Relaxed surfaces of V4N (P3121)

Miller indices refer to the conventional cell with roughly a = 5.5 Å, c = 13.3 Å. A slab's termination, or an adsorbate's site, needn't be the most stable one. Unless it was free, the lattice is the bulk crystal's, which may come from another functional.

A (02-23) slab (30 N and 120 V atoms), relaxed in r2SCAN:
150
Lattice="5.5352 0 0 -2.7676 30.3445 0 0 0 23.9995" pbc="T T F"
N 4.225 4.902 7.223
N 0.053 20.141 7.271
V 2.953 3.469 7.523
V 0.198 3.625 7.578
V -1.284 18.767 7.64
V 1.515 18.848 7.584
V 2.758 6.194 7.663
V 1.069 8.693 7.694
N -0.255 10.067 7.68
N 2.514 10.065 7.706
V -1.395 21.453 7.674
V -0.687 23.887 7.75
V 2.003 23.96 7.731
V -0.059 6.307 7.798
V 3.844 8.671 7.758
V 1.331 21.569 7.792
N 0.286 0.091 7.851
N -1.096 15.358 7.927
V 2.611 26.538 7.949
V -0.047 26.584 7.922
V 1.788 28.955 7.952
V 3.173 13.898 8.069
V 0.502 14.049 8.138
V -0.906 29.086 8.053
V 1.168 11.372 8.187
V 3.936 11.35 8.228
V 1.511 1.504 8.28
V 4.348 1.476 8.338
V 0.108 16.788 8.348
V 2.912 16.707 8.418
V 1.441 4.548 9.412
V 4.212 4.548 9.371
V 0.042 19.825 9.442
V 2.815 19.835 9.417
N 2.848 5.997 9.547
N -1.326 21.277 9.573
V 4.291 7.348 9.734
V 1.505 7.429 9.739
V 0.094 22.644 9.686
V 2.854 22.718 9.74
V -1.633 25.015 9.743
V -0.429 9.816 9.785
V 2.358 9.791 9.806
V 1.118 25.027 9.753
N -0.257 26.417 9.883
N 2.516 26.413 9.906
V -0.281 12.735 10.03
V 2.481 12.742 10.021
V -1.139 15.048 10.035
V -1.59 27.823 9.964
V 1.173 27.826 9.975
V -2.476 30.146 9.981
V 0.352 30.265 10.035
V 1.652 15.137 10.061
N 1.579 1.248 10.186
N 0.157 16.516 10.246
V 0.094 2.61 10.408
V 2.877 2.669 10.391
V 1.48 17.94 10.422
V -1.287 17.892 10.476
V 0.046 5.7 11.447
V 2.809 5.667 11.484
V -1.345 20.948 11.506
V 1.395 20.99 11.48
N 1.501 7.111 11.656
N 2.876 22.381 11.669
V 3.008 8.49 11.798
V 0.216 8.58 11.837
V 1.087 11 11.779
V 3.848 10.99 11.814
V -1.107 23.713 11.827
V 1.594 23.825 11.9
V -0.302 26.192 11.868
V 2.457 26.205 11.873
N -0.305 12.387 12
N 2.466 12.387 12
V 1.594 0.949 12.099
V -0.311 28.913 12.127
V 2.465 28.926 12.132
V 4.429 1.06 12.173
V 1.087 13.773 12.221
V 3.848 13.783 12.185
V 0.216 16.194 12.163
V 3.008 16.284 12.201
N 2.876 2.392 12.33
N 1.501 17.662 12.344
V 1.395 3.783 12.519
V 4.19 3.825 12.494
V 2.809 19.106 12.515
V 0.046 19.073 12.553
V 4.248 6.881 13.523
V 1.48 6.833 13.578
V 2.877 22.104 13.608
V 0.094 22.163 13.592
N 0.157 8.257 13.753
N 1.579 23.526 13.814
V 1.652 9.636 13.939
V 4.396 9.726 13.964
V -0.281 12.038 13.969
V 2.481 12.031 13.978
V 3.12 24.853 13.964
V 0.291 24.972 14.019
V -1.594 27.291 14.025
V 1.178 27.295 14.035
N -0.252 28.705 14.094
N 2.511 28.701 14.117
V -0.429 14.957 14.215
V 2.358 14.983 14.194
V -1.649 30.091 14.247
V 0.094 2.129 14.314
V 2.854 2.055 14.26
V 1.505 17.344 14.26
V -1.244 17.425 14.266
V 1.135 30.103 14.257
N 4.209 3.496 14.426
N 2.848 18.776 14.452
V 0.042 4.948 14.558
V 2.815 4.939 14.582
V -1.323 20.225 14.629
V 1.441 20.226 14.588
V 2.912 8.067 15.581
V 0.108 7.986 15.652
V -1.187 23.297 15.661
V 1.511 23.27 15.72
V 1.168 13.401 15.812
V 3.936 13.423 15.772
V 0.502 10.725 15.862
V 3.173 10.876 15.93
V 1.862 26.032 15.947
V -0.979 26.163 16.047
N 4.44 9.415 16.072
N 0.286 24.682 16.148
V 2.72 28.534 16.078
V -0.156 28.58 16.05
V 4.849 0.886 16.25
V 1.331 3.204 16.208
V 3.844 16.103 16.241
V -0.059 18.466 16.201
V 2.003 0.813 16.269
V 4.14 3.32 16.325
N -0.255 14.706 16.319
N 2.514 14.708 16.293
V 1.069 16.08 16.306
V 2.758 18.579 16.337
V 1.515 5.926 16.416
V 4.251 6.006 16.359
V 0.198 21.149 16.422
V 2.953 21.304 16.476
N 0.053 4.633 16.728
N -1.31 19.872 16.776

A (01-12) slab (18 N and 72 V atoms), relaxed in r2SCAN:
90
Lattice="5.5352 0 0 0 16.4442 0 0 0 26.1165" pbc="T T F"
N 0.078 3.348 7.393
V 2.249 6.944 7.357
V 4.996 6.96 7.413
V 4.202 4.75 7.623
V 1.518 2.087 7.849
V 1.399 4.776 7.781
V 4.236 2.08 7.927
N 4.46 15.221 8.648
V 0.122 0.242 8.9
V 2.921 0.145 8.962
N 5.296 10.057 9.043
V 3.193 13.8 8.957
V 0.543 13.993 9.02
V 1.102 8.678 9.076
V 3.879 8.666 9.072
N 2.522 10.054 9.067
V 0.127 6.212 9.449
V 1.177 11.403 9.397
N 4.251 4.806 9.54
V 2.909 6.28 9.46
V 3.941 11.368 9.458
V 0.053 3.35 9.582
V 2.848 3.376 9.577
N 0.176 0.217 10.824
V 1.497 1.643 10.804
V 4.419 15.195 10.788
V 1.686 15.299 10.814
V 4.262 1.603 10.86
V 5.138 9.954 11.126
V 2.503 12.935 11.059
V 5.28 12.923 11.07
V 2.383 9.96 11.156
V 1.443 4.766 11.416
N 2.86 6.201 11.43
V 1.52 7.62 11.417
V 4.301 7.593 11.424
V 4.215 4.783 11.496
V 0.07 3.034 12.742
V 2.82 3.059 12.71
V 0.224 0.148 12.762
V 3.033 0.253 12.808
N 1.519 1.613 12.754
V 1.112 11.421 12.996
V 3.873 11.422 13.026
N 2.489 12.826 13.058
N 5.255 12.826 13.058
V 1.112 14.231 13.121
V 3.873 14.23 13.091
V 3.033 8.955 13.309
V 2.82 6.148 13.406
V 0.07 6.173 13.374
N 1.519 7.595 13.363
V 0.224 9.06 13.354
V 4.215 4.425 14.621
V 1.52 1.588 14.7
V 4.301 1.615 14.693
N 2.86 3.007 14.687
V 1.443 4.442 14.7
V 5.28 12.729 15.047
V 2.383 15.692 14.96
V 5.138 15.698 14.991
V 2.503 12.717 15.058
V 1.497 7.564 15.313
V 4.262 7.605 15.257
N 0.176 8.991 15.293
V 1.686 10.353 15.303
V 4.419 10.457 15.329
V 2.848 5.832 16.54
V 0.053 5.858 16.534
N 4.251 4.401 16.577
V 2.909 2.927 16.656
V 0.127 2.996 16.668
V 1.177 14.249 16.72
V 3.941 14.284 16.658
V 1.102 0.53 17.041
V 3.879 0.542 17.045
N 2.522 15.598 17.05
V 0.543 11.659 17.097
N 5.296 15.595 17.073
V 0.122 8.966 17.216
V 2.921 9.063 17.154
V 3.193 11.852 17.159
N 4.46 10.431 17.469
V 4.236 7.128 18.19
V 1.399 4.432 18.336
V 1.518 7.121 18.267
V 4.202 4.458 18.494
V 4.996 2.247 18.703
N 0.078 5.86 18.724
V 2.249 2.264 18.759

A (01-11) slab (18 N and 72 V atoms), relaxed in r2SCAN with the first 34 atoms held:
90
Lattice="5.5352 0 0 -2.7676 14.1941 0 0 0 27.7213" pbc="T T F"
V -0.416 12.162 11.414
V 2.33 12.171 11.417
V 1.604 0.355 11.792
V 4.397 0.368 11.807
V 0.186 5.114 11.869
V 2.934 5.13 11.913
N 2.968 1.736 12.175
N 1.585 6.502 12.272
V 4.317 3.106 12.543
V 1.554 3.113 12.566
V 3.019 7.87 12.618
V 0.227 7.878 12.655
V -1.776 10.266 13.027
V 0.997 10.26 13.025
N -0.401 11.621 13.352
N 2.365 11.621 13.352
V -1.776 12.976 13.677
V 0.997 12.983 13.679
V 2.994 1.17 14.048
V 0.251 1.178 14.086
V 4.322 5.935 14.137
V 1.549 5.942 14.161
N 4.352 2.546 14.432
N 0.201 7.312 14.529
V 0.166 3.919 14.79
V 2.954 3.934 14.834
V -1.163 8.694 14.912
V 1.629 8.68 14.896
V -0.416 11.08 15.29
V 2.33 11.072 15.286
V -0.437 13.79 15.929
V 2.352 13.781 15.926
V 1.629 1.987 16.319
V 4.372 1.974 16.304
N 0.378 0.25 7.481
V 2.021 12.96 7.451
V 3.031 3.564 7.643
N 4.3 5.012 7.556
V -0.712 13.212 7.569
V 0.272 3.711 7.72
V 1.575 1.563 8.136
V 4.404 1.495 8.21
V 2.852 6.207 8.192
V 0.055 6.278 8.335
V 1.021 8.642 8.566
V 3.795 8.63 8.612
N -0.345 9.969 8.646
N 2.426 9.982 8.638
V -1.689 11.313 8.979
V 1.052 11.294 9.02
V -2.46 13.714 9.487
V 0.325 13.812 9.547
V 4.318 4.348 9.647
V 1.557 4.342 9.666
N 1.615 0.951 9.958
N 2.958 5.75 10.04
V 2.956 2.326 10.321
V 0.191 2.292 10.388
V -1.141 7.08 10.384
V 1.588 7.136 10.419
V 2.386 9.531 10.745
V -0.408 9.557 10.743
V 2.957 6.761 16.336
V 0.167 6.748 16.4
N 0.182 3.317 16.723
N -1.169 8.124 16.778
V 4.297 4.705 17.045
V 1.541 4.683 17.095
V 0.28 9.48 17.14
V 3.014 9.503 17.172
V -1.709 11.85 17.539
V 1.067 11.852 17.544
N -0.376 13.235 17.826
N 2.393 13.234 17.842
V 0.991 0.418 18.186
V 3.765 0.409 18.185
V 1.636 7.572 18.497
V 0.137 2.85 18.642
V -1.223 7.617 18.633
V 2.801 2.685 18.712
V 3.056 5.409 19.019
V 0.254 5.544 19.085
N 1.565 4.135 19.192
N 3.017 8.918 19.245
V 1.676 10.333 19.29
V -1.072 10.367 19.296
V -0.301 12.755 19.714
V 2.629 12.826 19.742
V 4.459 1.206 20.198
V 1.619 0.898 20.294

A (01-13) slab (24 N and 96 V atoms), relaxed in r2SCAN with the first 44 atoms held:
120
Lattice="5.5352 0 0 -2.7676 19.6292 0 0 0 27.5094" pbc="T T F"
V -1.163 11.203 11.879
V 1.629 11.185 11.872
V -1.771 17.958 12.076
V 0.991 17.951 12.077
N 0.201 9.8 12.175
V 4.317 5.152 12.344
V 1.554 5.169 12.362
N -0.402 16.598 12.411
N 2.366 16.598 12.411
V 1.549 8.415 12.478
V 4.322 8.398 12.46
N 2.968 3.767 12.648
V -1.771 15.239 12.746
V 0.991 15.245 12.745
V 1.604 2.364 12.943
V 4.397 2.382 12.95
V 0.251 12.929 13.484
V 2.994 12.954 13.513
V 2.352 0.07 13.704
V 5.098 0.079 13.703
N -1.183 11.556 13.805
V 0.166 6.907 13.967
V 2.954 6.941 13.999
V 2.954 10.138 14.086
V 0.166 10.172 14.118
N 4.352 5.523 14.279
V -0.437 17 14.382
V 2.352 17.008 14.381
V 0.251 4.15 14.601
V 2.994 4.125 14.572
V -1.138 14.697 15.135
V 1.604 14.715 15.142
V 0.991 1.833 15.34
V 3.764 1.84 15.338
N 2.968 13.312 15.437
V -1.214 8.681 15.625
V 1.549 8.664 15.607
N 2.366 0.481 15.674
N 5.133 0.481 15.674
V -1.218 11.927 15.74
V 1.554 11.91 15.723
N 0.201 7.279 15.91
V -1.776 18.757 16.008
V 0.997 18.751 16.009
N 4.374 4.145 7.278
N 1.731 18.107 7.555
V -2.587 19.571 7.626
V 3.012 3.014 7.743
V 0.244 3.118 7.74
V 0.091 19.31 7.817
V -0.434 9.76 8.029
V 2.292 9.773 8.082
V 0.459 16.732 8.167
V -2.184 16.98 8.172
N 2.85 6.275 8.734
V 1.435 7.615 8.709
V 4.317 4.99 9.01
V 4.159 7.723 8.955
N 2.527 13.082 9.032
V -1.591 14.461 9.038
N -0.251 13.085 9.051
V 1.171 14.44 9.117
V 1.591 1.641 9.177
V 4.362 1.746 9.218
V 1.615 4.83 9.206
V 1.114 11.746 9.378
V 3.872 11.747 9.375
N 0.211 0.281 9.459
V -1.066 18.548 9.737
V 1.656 18.48 9.669
V 2.935 9.416 10.235
V 0.195 9.47 10.231
V -0.332 16.235 10.419
V 2.45 16.247 10.426
N 1.535 8.018 10.573
V 2.942 3.443 10.694
V 0.191 3.454 10.766
V 0.151 6.596 10.802
V 2.895 6.621 10.846
N 1.598 2.045 11.06
V 2.365 13.447 11.108
V -0.4 13.455 11.127
V 0.231 0.63 11.35
V 3.03 0.649 11.347
V 1.621 5.921 16.238
V 4.366 5.899 16.2
V 2.995 16.4 16.765
V 0.188 16.477 16.788
V -0.366 3.658 16.953
V 2.383 3.658 16.972
N 1.52 15.05 17.022
V 0.151 10.451 17.254
V 2.899 10.497 17.257
V 0.117 13.61 17.264
V 2.861 13.607 17.344
N 1.563 9.078 17.526
V 2.407 0.838 17.669
V 5.179 0.833 17.664
V 0.216 7.644 17.863
V 2.988 7.725 17.878
V 1.684 18.109 18.436
V -1.121 18.231 18.417
V -1.411 15.549 18.637
V 1.147 5.39 18.709
V 3.894 5.371 18.685
V 1.386 12.075 18.736
V -1.363 12.265 18.817
V 1.319 15.299 18.851
N 0.16 16.791 18.882
V 1.172 2.69 18.964
N 2.542 4.044 19.04
N -0.225 4.056 19.032
V 3.956 2.684 19.054
V -1.268 9.514 19.225
V 1.522 9.446 19.428
N 2.865 10.935 19.384
V 3.234 0.442 19.731
V 0.31 0.335 19.791
V -0.457 7.448 20.047
V 2.259 7.388 20.023
